Relaxed structures from a DFT study of interstitial O near the interface of amorphous Al2O3 on amorphous InGaZnO4

They can include metastable forms and reference structures, such as a clean host or a free molecule. Learned potentials proposed many of the starting structures, and made any amorphous part.

A periodic cell (Al52Ga20In20O159Zn20), relaxed in r2SCAN:
271
Lattice="11 0 0 0 11 0 0 0 25.6374" pbc="T T T"
O 7.581 9.478 0.22
O 0.285 9.915 0.236
Ga 8.302 3.767 0.315
In 2.574 3.953 0.49
Zn 6.958 0.255 0.677
Zn 3.557 0.541 0.683
O 5.703 7.188 0.658
Ga 5.695 5.302 1.079
O 8.959 5.346 1.102
In 3.574 7.51 1.092
O 1.388 7.718 1.136
In 9.418 9.085 1.055
O 5.851 3.231 1.17
In 10.946 6.142 1.175
O 3.84 5.384 1.316
O 3.086 2.209 1.632
O 9.1 2.674 1.593
Zn 0.005 2.894 1.641
O 3.356 9.804 1.585
O 0.416 0.97 1.735
Zn 1.477 9.645 1.837
O 0.936 4.481 2.183
O 5.833 0.292 2.339
O 8.805 10.61 2.442
O 9.662 7.549 2.546
Ga 5.814 2.122 2.571
O 6.391 5.556 2.865
Zn 8.444 5.832 2.97
Ga 10.377 0.3 3.083
O 4.288 7.692 3.103
Ga 2.853 2.033 3.43
Zn 8.872 2.887 3.497
O 0.415 9.732 3.493
In 4.285 9.872 3.482
O 1.078 6.723 3.727
O 7.181 2.097 3.809
O 4.605 2.685 3.885
Zn 4.987 4.695 3.967
Ga 1.349 4.876 3.978
Ga 10.761 7.987 3.98
O 2.923 0.36 4.123
In 7.386 10.925 4.111
O 9.373 4.56 4.247
O 1.633 3.004 4.349
Zn 2.893 7.123 4.333
In 6.025 7.319 4.311
O 6.047 9.383 4.431
O 10.112 1.477 4.468
O 3.212 5.181 4.583
O 7.929 6.877 4.988
Zn 1.625 10.219 5.027
O 2.973 8.855 5.157
O 8.782 10.06 5.442
Ga 5.713 2.43 5.504
O 6.175 4.239 5.526
Zn 0.147 2.944 5.662
O 10.67 8.123 5.786
O 6.578 0.891 5.915
O 0.859 4.901 5.905
In 8.307 4.973 5.962
O 5.016 6.842 6.128
In 2.798 4.059 6.412
In 9.767 0.556 6.456
O 4.145 2.35 6.592
In 8.673 8.233 6.565
O 0.796 10.754 6.688
Zn 0.299 6.521 6.758
O 9.723 2.65 7.005
In 3.853 8.314 6.991
Zn 2.747 0.92 7.149
O 1.506 2.519 7.182
Zn 5.663 5.396 7.325
O 9.409 6.295 7.382
O 4.163 10.412 7.359
O 1.736 7.658 7.625
In 6.367 10.813 7.641
O 7.017 8.781 7.71
O 7.432 4.431 7.782
Ga 0.773 9.273 7.83
O 8.441 0.421 8.107
O 4.022 4.526 8.065
In 8.101 2.559 8.5
O 6.091 1.893 8.631
Ga 4.42 2.707 8.556
O 10.08 9.036 8.606
In 0.242 3.044 8.799
Zn 8.528 5.522 9.016
O 3.346 1.199 9.129
O 4.199 8.346 9.096
O 5.94 6.122 9.221
O 1.907 9.796 9.219
Ga 3.918 10.25 9.306
O 10.939 1.121 9.537
O 9.437 3.825 9.641
In 6.314 8.152 9.59
Zn 2.217 7.701 9.653
O 5.866 10.376 9.762
O 1.674 3.938 9.985
In 9.356 10.912 9.952
Zn 1.65 0.492 10.107
Ga 9.966 7.908 10.132
Ga 4.649 5.267 10.196
O 8.289 7.082 10.216
O 4.53 3.412 10.379
O 0.464 6.943 10.415
Zn 6.147 1.292 10.524
O 8.093 1.51 10.562
O 3.176 6.345 10.709
Ga 2.857 3.034 11.162
O 9.741 9.372 11.304
O 3.528 10.226 11.271
In 1.174 5.324 11.599
O 2.892 8.955 11.603
O 2.082 1.478 11.664
In 9.197 2.837 11.715
Zn 7.507 6.247 11.937
O 5.441 5.869 11.952
Ga 4.207 7.345 11.967
O 5.715 8.499 12.04
O 5.293 1.298 12.224
O 10.951 3.672 12.263
O 8.132 4.527 12.397
Zn 5.213 10.399 12.35
O 2.813 4.234 12.538
O 10.101 1.056 12.781
Ga 0.923 1.254 13.034
Ga 9.729 8.934 13.103
O 8.228 7.757 13.167
Zn 4.355 4.832 13.4
Ga 2.17 9.01 13.381
O 3.243 7.34 13.505
O 0.452 8.225 13.488
Ga 5.953 2.073 13.709
O 0.586 5.592 13.669
O 7.796 2.199 13.787
Ga 6.63 8.408 13.785
O 1.557 10.722 13.871
Al 0.065 3.969 14.048
O 5.891 3.877 14.063
Al 7.789 4.075 14.065
O 6.287 10.192 14.076
O 0.985 2.489 14.351
O 9.471 9.923 14.606
Al 0.585 6.93 14.72
In 9.311 1.06 14.794
O 9.456 3.799 14.857
O 7.487 5.59 15.041
O 3.097 9.205 15.095
O 5.705 7.589 15.229
O 4.121 5.678 15.336
Al 3.646 7.484 15.333
O 5.328 1.452 15.377
Al 1.952 10.437 15.636
O 10.174 7.217 15.705
Al 6.196 10.931 15.679
O 3.078 3.388 15.838
Al 5.831 5.642 15.797
O 1.97 6.766 15.757
Al 1.412 2.51 16.094
O 0.678 4.255 16.12
Al 2.46 5.036 16.089
Al 8.591 6.499 16.134
Al 9.812 8.979 16.088
O 7.834 0.301 16.235
O 2.257 0.988 16.307
Al 4.596 2.746 16.426
O 8.15 8.274 16.355
O 0.468 9.671 16.36
O 10.539 1.86 16.489
Al 9.833 3.567 16.675
O 5.743 4.089 16.796
O 5.514 9.751 16.787
Al 6.482 8.212 16.932
O 8.923 5.115 17.219
O 8.075 2.786 17.25
O 6.684 6.382 17.343
O 3.97 7.656 17.3
Al 7.28 4.291 17.642
O 2.73 10.154 17.699
Al 7.9 1.135 17.79
O 4.298 1.916 17.937
O 2.538 5.202 17.863
Al 4.19 9.306 17.861
O 1.547 2.567 18.069
Al 0.986 9.581 18.073
Al 2.635 1.041 18.153
Al 2.734 6.87 18.337
O 10.323 3.501 18.51
O 10.179 9.091 18.539
Al 10.886 1.78 18.645
Al 1.156 4.299 18.63
O 1.373 7.945 18.554
O 6.482 0.516 18.652
O 6.72 8.486 18.713
O 0.87 0.197 18.834
O 9.323 0.804 18.771
O 0.119 5.743 18.879
Al 7.198 6.777 19.148
Al 9.46 5.039 19.209
O 7.459 4.735 19.343
O 8.939 6.831 19.314
Al 10.696 7.432 19.263
Al 5.117 1.5 19.482
O 4.546 9.341 19.643
Al 9.479 10.288 19.66
Al 6.377 9.956 19.8
O 3.334 0.88 19.899
O 3.45 6.742 19.954
O 1.87 4.242 20.343
O 5.941 6.382 20.346
O 0.446 1.909 20.453
O 5.989 2.793 20.457
O 7.992 10.153 20.513
Al 0.974 0.195 20.723
Al 6.149 4.617 20.791
Al 4.84 7.757 20.751
O 5.568 0.343 20.887
O 9.767 4.712 20.942
O 2.062 9.751 20.853
O 0.106 7.474 20.994
Al 3.752 10.462 20.96
Al 2.944 5.47 21.059
O 10.445 10.361 21.088
Al 1.295 2.998 21.477
O 6.2 8.767 21.465
O 4.375 4.567 21.631
Al 6.6 1.652 21.826
Al 0.054 5.783 21.812
Al 1.661 8.169 21.775
O 3.613 8.246 22.016
Al 7.588 9.607 22.145
O 1.823 6.279 22.159
O 8.267 2.339 22.255
O 7.187 4.854 22.301
Al 8.871 4.195 22.391
O 1.002 0.464 22.539
O 2.69 2.457 22.502
O 0.434 3.977 22.637
O 3.866 10.931 22.767
Al 4.143 3.369 22.917
Al 10.608 10.239 22.879
O 6.983 0.096 23.01
O 9.06 9.077 22.998
O 5.612 2.399 23.128
O 9.785 5.942 23.09
Al 2.47 0.856 23.312
O 0.764 8.851 23.278
O 5.024 6.433 23.598
Al 4.145 7.904 23.642
Al 6.58 5.759 23.71
Al 9.279 7.462 23.77
Al 5.348 10.826 23.75
Al 8.712 1.731 23.88
O 10.002 0.534 24.191
O 9.315 3.548 24.207
O 7.579 7.166 24.194
Al 0.101 3.942 24.333
O 5.361 9.12 24.255
O 4.062 3.482 24.683
O 2.83 8.04 24.773
O 2.154 0.537 24.973
Al 5.716 2.647 25.022
Al 1.047 8.39 25.017
O 6.699 4.61 25.095
O 5.199 0.814 25.231
O 7.505 1.954 25.182
O 0.992 5.158 25.216
O 10.267 7.663 25.235
Al 6.561 8.222 25.208
O 0.592 2.582 25.34
Al 0.448 0.748 25.505

A periodic cell (Al52Ga20In20O159Zn20, charge +2), relaxed in r2SCAN:
271
Lattice="11 0 0 0 11 0 0 0 25.6374" pbc="T T T"
Ga 8.287 3.717 0.328
O 7.568 9.466 0.272
O 0.272 9.907 0.279
In 2.57 3.925 0.507
Zn 6.919 0.247 0.603
Zn 3.541 0.539 0.657
O 5.678 7.19 0.686
Ga 5.722 5.302 1.07
O 8.966 5.287 1.114
In 3.545 7.432 1.113
In 9.409 9.059 1.081
O 5.914 3.212 1.181
In 10.93 6.118 1.156
O 1.378 7.693 1.16
O 3.866 5.32 1.379
O 9.069 2.612 1.632
O 3.342 9.825 1.602
O 3.078 2.171 1.656
Zn 10.976 2.893 1.656
O 0.428 0.972 1.774
Zn 1.471 9.601 1.848
O 0.924 4.471 2.219
O 5.912 0.28 2.351
Ga 5.893 2.103 2.572
O 9.684 7.503 2.56
O 8.881 10.492 2.599
O 6.421 5.555 2.863
Zn 8.47 5.775 2.979
Ga 10.437 0.285 3.132
O 4.261 7.641 3.135
Ga 2.903 2.046 3.449
In 4.36 9.793 3.392
Zn 8.912 2.857 3.531
O 0.492 9.725 3.554
O 4.655 2.719 3.832
O 1.141 6.749 3.8
O 7.212 2.077 3.916
Zn 4.94 4.723 3.892
Ga 1.371 4.886 3.988
Ga 10.783 7.961 3.98
In 7.4 10.86 4.117
O 3.106 0.38 4.289
O 9.386 4.536 4.266
In 6.067 7.246 4.333
O 1.685 2.978 4.409
O 6.092 9.294 4.355
O 10.12 1.415 4.548
Zn 2.928 7.149 4.461
O 3.213 5.18 4.619
O 7.948 6.869 5.101
Zn 1.634 10.194 5.104
O 3.064 8.918 5.275
Ga 5.856 2.518 5.396
O 6.227 4.304 5.478
Zn 0.079 2.948 5.644
O 6.103 0.711 5.747
O 10.629 8.137 5.777
O 8.455 10.175 5.835
O 0.823 4.877 5.886
Zn 4.069 0.477 6.007
In 8.336 4.924 6.014
O 5.03 6.844 6.161
In 2.739 3.969 6.389
O 4.189 2.365 6.48
In 9.779 0.581 6.609
Zn 0.272 6.509 6.718
In 8.696 8.188 6.709
O 0.703 10.702 6.714
O 9.536 2.749 6.928
In 3.92 8.27 7.103
O 1.354 2.566 7.257
Zn 5.63 5.397 7.344
O 9.427 6.212 7.423
O 4.443 10.328 7.475
O 1.788 7.579 7.617
In 6.647 10.756 7.58
O 7.337 4.432 7.831
Ga 0.821 9.191 7.845
O 7.021 8.733 7.91
O 4.007 4.468 7.991
O 8.542 0.431 8.32
Zn 1.607 0.915 8.402
Ga 4.508 2.669 8.38
O 6.132 1.748 8.467
O 10.148 8.841 8.514
In 8.089 2.588 8.565
In 0.111 3.327 8.777
Zn 8.365 5.601 9.037
O 1.962 10.063 9.041
O 4.05 8.361 9.245
O 3.383 1.394 9.291
O 5.918 6.166 9.285
Ga 3.816 10.333 9.316
O 10.957 1.323 9.367
Zn 2.278 7.348 9.554
O 9.368 3.965 9.692
In 6.22 8.199 9.752
O 1.728 3.881 9.928
Ga 10.034 7.873 10.103
O 5.579 10.4 10.086
In 9.565 0.2 10.333
O 4.766 3.317 10.262
Ga 4.817 5.151 10.326
O 8.319 7.109 10.272
O 0.542 6.858 10.405
Zn 6.069 1.426 10.479
O 8.021 1.681 10.583
Ga 2.966 2.759 10.793
O 3.273 6.223 10.808
O 9.799 9.355 11.251
O 1.969 1.161 11.531
In 1.319 5.16 11.593
In 9.141 2.976 11.74
O 3.145 10.112 11.867
Zn 7.627 6.323 11.986
O 5.75 8.375 12.041
O 5.509 5.689 12.072
Ga 4.342 7.115 12.099
O 3.123 0.528 12.15
Zn 5.35 10.326 12.203
O 5.494 1.224 12.272
O 10.97 3.622 12.297
O 2.936 3.834 12.332
O 10.028 0.973 12.45
O 8.134 4.601 12.476
Ga 0.763 1.25 12.988
Ga 9.788 8.962 13.052
O 8.274 7.803 13.195
Zn 4.298 4.469 13.448
O 3.23 7.613 13.385
O 0.52 8.271 13.369
Ga 2.194 9.232 13.361
O 0.79 5.559 13.612
Ga 6.083 1.965 13.772
O 7.932 2.218 13.835
Ga 6.688 8.421 13.862
O 1.328 10.782 13.969
O 5.932 3.76 14.099
Al 0.073 4.018 14.105
Al 7.765 4.112 14.122
O 6.322 10.19 14.092
O 0.854 2.434 14.336
Al 0.646 6.971 14.582
O 9.479 9.952 14.555
In 9.317 1.03 14.865
O 9.443 3.977 14.884
O 7.407 5.643 15.04
O 3.051 9.303 15.103
O 4.09 5.724 15.182
O 5.674 7.633 15.247
Al 3.618 7.576 15.305
O 5.359 1.433 15.424
O 10.187 7.23 15.526
O 1.973 6.825 15.685
Al 1.879 10.476 15.7
Al 6.195 10.904 15.718
O 3.079 3.416 15.752
Al 5.763 5.728 15.822
O 0.696 4.287 16.006
Al 2.445 5.08 16.029
Al 8.642 6.483 16.028
Al 9.808 8.969 16.017
Al 1.388 2.542 16.074
O 7.839 0.284 16.274
O 2.23 1.035 16.319
O 8.168 8.239 16.332
Al 4.586 2.765 16.412
O 0.402 9.69 16.405
O 10.482 1.913 16.465
Al 9.752 3.6 16.689
O 5.68 4.152 16.782
O 5.51 9.738 16.82
Al 6.508 8.221 16.983
O 8.014 2.841 17.226
O 8.887 5.178 17.214
O 3.917 7.677 17.27
O 6.596 6.408 17.393
Al 7.221 4.369 17.638
O 2.685 10.18 17.692
Al 7.871 1.183 17.806
O 2.499 5.235 17.808
O 4.26 1.969 17.938
Al 4.146 9.32 17.857
O 1.507 2.618 18.049
Al 0.939 9.6 18.121
Al 2.604 1.081 18.161
Al 2.708 6.887 18.338
O 10.286 3.538 18.492
Al 1.152 4.337 18.648
O 1.351 7.961 18.567
O 10.17 9.116 18.623
O 6.45 0.556 18.65
Al 10.863 1.825 18.687
O 6.754 8.52 18.743
O 0.848 0.241 18.843
O 9.298 0.855 18.786
O 0.102 5.766 18.896
Al 9.439 5.066 19.236
Al 7.19 6.801 19.185
O 7.443 4.76 19.35
Al 10.675 7.457 19.308
O 8.927 6.846 19.364
Al 5.089 1.539 19.482
O 4.527 9.356 19.636
Al 9.45 10.335 19.687
Al 6.357 9.99 19.81
O 3.308 0.91 19.895
O 3.442 6.752 19.945
O 1.88 4.262 20.344
O 5.93 6.407 20.378
O 0.435 1.948 20.466
O 5.972 2.817 20.465
O 7.962 10.217 20.536
Al 0.954 0.222 20.738
Al 6.136 4.638 20.806
Al 4.823 7.78 20.758
O 5.537 0.37 20.889
O 2.045 9.773 20.86
O 9.769 4.714 20.958
O 0.095 7.487 21.032
Al 3.735 10.494 20.952
Al 2.943 5.494 21.074
O 10.42 10.402 21.111
Al 1.301 3.024 21.489
O 6.176 8.801 21.474
O 4.368 4.591 21.656
Al 6.587 1.669 21.825
Al 0.049 5.793 21.839
Al 1.653 8.184 21.792
O 3.596 8.243 22.032
O 1.818 6.29 22.177
Al 7.576 9.624 22.154
O 8.259 2.346 22.256
O 7.182 4.864 22.312
Al 8.863 4.199 22.401
O 2.688 2.471 22.517
O 0.984 0.491 22.55
O 0.441 3.992 22.656
O 3.846 10.937 22.769
Al 4.136 3.386 22.934
Al 10.598 10.251 22.892
O 6.969 0.109 23.023
O 9.046 9.083 23.01
O 5.606 2.415 23.137
O 9.773 5.94 23.114
Al 2.456 0.867 23.318
O 0.762 8.872 23.301
O 5.017 6.44 23.645
Al 6.575 5.766 23.718
Al 4.131 7.907 23.661
Al 5.33 10.825 23.737
Al 9.265 7.467 23.778
Al 8.712 1.724 23.869
O 9.996 0.529 24.218
O 9.315 3.533 24.222
O 7.57 7.169 24.225
Al 0.098 3.932 24.346
O 5.348 9.128 24.274
O 4.059 3.475 24.71
O 2.821 8.031 24.807
O 2.132 0.53 24.977
Al 5.719 2.653 25.017
Al 1.039 8.39 25.028
O 6.691 4.606 25.1
O 5.189 0.814 25.23
O 7.505 1.945 25.176
O 1.005 5.14 25.236
O 10.261 7.658 25.248
Al 6.54 8.221 25.227
O 0.583 2.579 25.377
Al 0.434 0.741 25.527

A periodic cell (Al52Ga20In20O159Zn20, charge +2), relaxed in r2SCAN:
271
Lattice="11 0 0 0 11 0 0 0 25.6374" pbc="T T T"
Ga 8.293 3.729 0.322
O 7.569 9.467 0.272
O 0.273 9.906 0.273
In 2.577 3.936 0.502
Zn 6.922 0.25 0.609
Zn 3.541 0.551 0.668
O 5.675 7.192 0.677
Ga 5.727 5.309 1.067
O 8.963 5.305 1.105
In 3.549 7.441 1.123
In 9.411 9.06 1.081
O 5.912 3.227 1.173
In 10.931 6.123 1.159
O 1.381 7.695 1.158
O 3.871 5.327 1.385
O 9.082 2.632 1.624
O 3.341 9.833 1.608
O 3.072 2.186 1.661
Zn 10.991 2.901 1.65
O 0.43 0.978 1.761
Zn 1.469 9.603 1.845
O 0.929 4.485 2.224
O 5.908 0.302 2.35
Ga 5.889 2.126 2.569
O 9.684 7.514 2.573
O 8.873 10.507 2.586
O 6.426 5.579 2.861
Zn 8.468 5.789 2.974
Ga 10.43 0.3 3.116
O 4.264 7.655 3.148
In 4.356 9.809 3.401
Ga 2.902 2.081 3.457
Zn 8.92 2.889 3.523
O 0.484 9.74 3.545
O 4.656 2.757 3.826
O 1.151 6.778 3.803
O 7.215 2.116 3.899
Zn 4.938 4.759 3.882
Ga 1.377 4.915 3.99
Ga 10.786 7.979 3.994
In 7.393 10.89 4.101
O 3.117 0.412 4.289
O 9.389 4.571 4.261
O 1.682 3.003 4.426
In 6.069 7.269 4.358
O 6.094 9.318 4.351
O 10.115 1.445 4.515
Zn 2.934 7.177 4.487
O 3.218 5.205 4.624
O 7.938 6.889 5.144
Zn 1.636 10.246 5.079
O 3.054 8.956 5.284
Ga 5.861 2.562 5.386
O 6.23 4.346 5.484
O 6.108 0.757 5.723
Zn 0.059 3.01 5.659
O 10.631 8.163 5.795
O 8.42 10.2 5.843
O 0.831 4.918 5.883
Zn 4.088 0.51 6.006
In 8.348 4.925 6.031
O 5.005 6.895 6.176
In 2.741 4.006 6.399
O 4.191 2.403 6.477
In 9.752 0.635 6.561
O 0.651 10.746 6.649
Zn 0.283 6.531 6.75
In 8.698 8.205 6.73
O 9.456 2.794 6.848
In 3.887 8.318 7.131
O 1.321 2.635 7.276
Zn 5.636 5.452 7.347
O 9.442 6.23 7.44
O 4.515 10.359 7.46
In 6.694 10.786 7.535
O 1.777 7.613 7.64
Ga 0.797 9.232 7.776
O 7.328 4.471 7.857
O 7.051 8.774 7.947
O 4.019 4.506 7.998
O 8.569 0.472 8.309
Zn 1.609 0.972 8.346
Ga 4.54 2.717 8.374
O 6.154 1.774 8.46
O 10.156 8.881 8.532
In 8.105 2.612 8.561
In 0.168 3.356 8.882
O 2.016 10.14 8.855
Zn 8.375 5.623 9.046
O 3.42 1.44 9.258
O 5.891 6.232 9.283
O 4.041 8.449 9.269
Ga 3.844 10.442 9.278
O 10.969 1.337 9.362
Zn 2.257 7.496 9.619
O 9.376 3.964 9.69
In 6.197 8.254 9.764
O 1.812 3.845 9.991
Ga 10.036 7.887 10.11
O 5.589 10.456 10.133
In 9.591 0.197 10.321
O 4.816 3.357 10.264
Ga 4.799 5.195 10.308
O 8.323 7.116 10.284
O 0.547 6.881 10.43
Zn 6.073 1.476 10.497
O 8.022 1.661 10.607
O 3.256 6.26 10.796
Ga 3.065 2.714 10.865
O 9.783 9.36 11.266
O 3.044 10.801 11.533
O 2.15 1.074 11.563
In 1.366 5.177 11.614
O 2.303 9.628 11.59
In 9.158 2.96 11.745
Zn 7.603 6.306 11.98
O 5.504 5.757 12.063
Ga 4.293 7.158 12.094
O 5.638 8.47 12.068
Zn 5.372 10.428 12.21
O 5.232 1.327 12.254
O 10.974 3.664 12.257
O 2.97 3.849 12.358
O 10.117 0.986 12.46
O 8.121 4.582 12.458
Ga 0.883 1.155 12.99
Ga 9.733 8.932 13.056
O 8.2 7.815 13.172
O 3.181 7.511 13.429
Ga 2.081 9.091 13.419
Zn 4.309 4.535 13.458
O 0.417 8.186 13.46
Ga 6 1.995 13.74
O 0.819 5.515 13.66
O 7.862 2.171 13.756
Ga 6.623 8.442 13.842
O 1.407 10.734 14.007
O 5.928 3.789 14.111
Al 0.086 3.962 14.067
Al 7.768 4.088 14.104
O 6.303 10.232 14.061
O 0.917 2.408 14.292
O 9.482 9.955 14.544
Al 0.587 6.889 14.67
In 9.304 1.044 14.816
O 9.446 3.848 14.838
O 7.438 5.618 15.036
O 3.057 9.237 15.113
O 4.094 5.696 15.218
O 5.667 7.619 15.235
Al 3.61 7.524 15.325
O 5.339 1.445 15.412
O 10.143 7.189 15.615
O 1.955 6.787 15.735
Al 1.923 10.432 15.741
Al 6.186 10.923 15.703
O 3.072 3.396 15.767
Al 5.789 5.692 15.804
O 0.671 4.239 16.017
Al 2.433 5.044 16.046
Al 9.805 8.965 16.005
Al 1.39 2.498 16.057
Al 8.566 6.498 16.123
O 7.833 0.28 16.245
O 2.258 1.01 16.325
O 8.147 8.289 16.323
O 10.505 1.869 16.433
Al 4.58 2.76 16.426
O 0.408 9.662 16.407
Al 9.791 3.565 16.667
O 5.694 4.138 16.799
O 5.492 9.745 16.798
Al 6.493 8.236 16.964
O 8.034 2.791 17.214
O 8.898 5.119 17.205
O 6.675 6.414 17.342
O 3.941 7.646 17.285
Al 7.249 4.302 17.637
O 2.683 10.145 17.678
Al 7.884 1.141 17.794
O 2.504 5.199 17.822
O 4.27 1.953 17.946
Al 4.151 9.298 17.859
O 1.51 2.586 18.052
Al 0.933 9.572 18.125
Al 2.61 1.064 18.166
Al 2.713 6.858 18.338
O 10.293 3.501 18.489
O 6.459 0.528 18.648
O 1.357 7.933 18.568
O 10.178 9.092 18.637
Al 10.872 1.794 18.691
Al 1.155 4.302 18.655
O 6.735 8.504 18.73
O 0.86 0.215 18.847
O 9.31 0.82 18.777
O 0.108 5.734 18.896
Al 9.444 5.035 19.221
Al 7.192 6.785 19.163
O 7.444 4.737 19.337
O 8.93 6.821 19.323
Al 10.682 7.428 19.3
Al 5.099 1.515 19.485
O 4.526 9.339 19.637
Al 9.455 10.309 19.694
Al 6.358 9.969 19.811
O 3.316 0.883 19.895
O 3.442 6.732 19.949
O 1.881 4.238 20.35
O 5.933 6.388 20.354
O 0.439 1.926 20.469
O 5.978 2.798 20.464
O 7.965 10.189 20.535
Al 0.958 0.202 20.743
Al 6.138 4.621 20.796
Al 4.824 7.759 20.756
O 5.544 0.35 20.889
O 2.044 9.753 20.861
O 9.763 4.704 20.953
O 0.091 7.468 21.027
Al 3.736 10.468 20.958
Al 2.942 5.475 21.075
O 10.421 10.392 21.119
Al 1.3 3.005 21.495
O 6.181 8.777 21.47
O 4.372 4.577 21.649
Al 6.591 1.654 21.827
Al 0.047 5.778 21.834
Al 1.65 8.167 21.79
O 3.598 8.237 22.028
O 1.818 6.276 22.174
Al 7.574 9.609 22.157
O 8.26 2.338 22.259
O 7.181 4.858 22.303
Al 8.861 4.19 22.398
O 2.69 2.46 22.521
O 0.991 0.475 22.554
O 0.438 3.982 22.652
O 3.85 10.927 22.77
Al 4.14 3.376 22.931
Al 10.599 10.241 22.897
O 6.971 0.099 23.023
O 9.047 9.076 23.014
O 5.607 2.403 23.136
O 9.775 5.931 23.113
Al 2.461 0.857 23.321
O 0.761 8.857 23.299
O 5.018 6.436 23.629
Al 6.577 5.765 23.708
Al 4.134 7.904 23.659
Al 5.332 10.824 23.742
Al 9.269 7.459 23.78
Al 8.715 1.722 23.874
O 9.999 0.527 24.218
O 9.316 3.531 24.22
O 7.571 7.167 24.22
Al 0.099 3.934 24.344
O 5.352 9.125 24.271
O 4.065 3.478 24.705
O 2.827 8.03 24.808
O 2.138 0.528 24.981
Al 5.724 2.654 25.015
Al 1.043 8.386 25.028
O 6.698 4.609 25.091
O 5.189 0.815 25.234
O 7.506 1.945 25.178
O 1.005 5.143 25.235
Al 6.545 8.221 25.224
O 10.262 7.655 25.25
O 0.59 2.581 25.369
Al 0.438 0.742 25.523
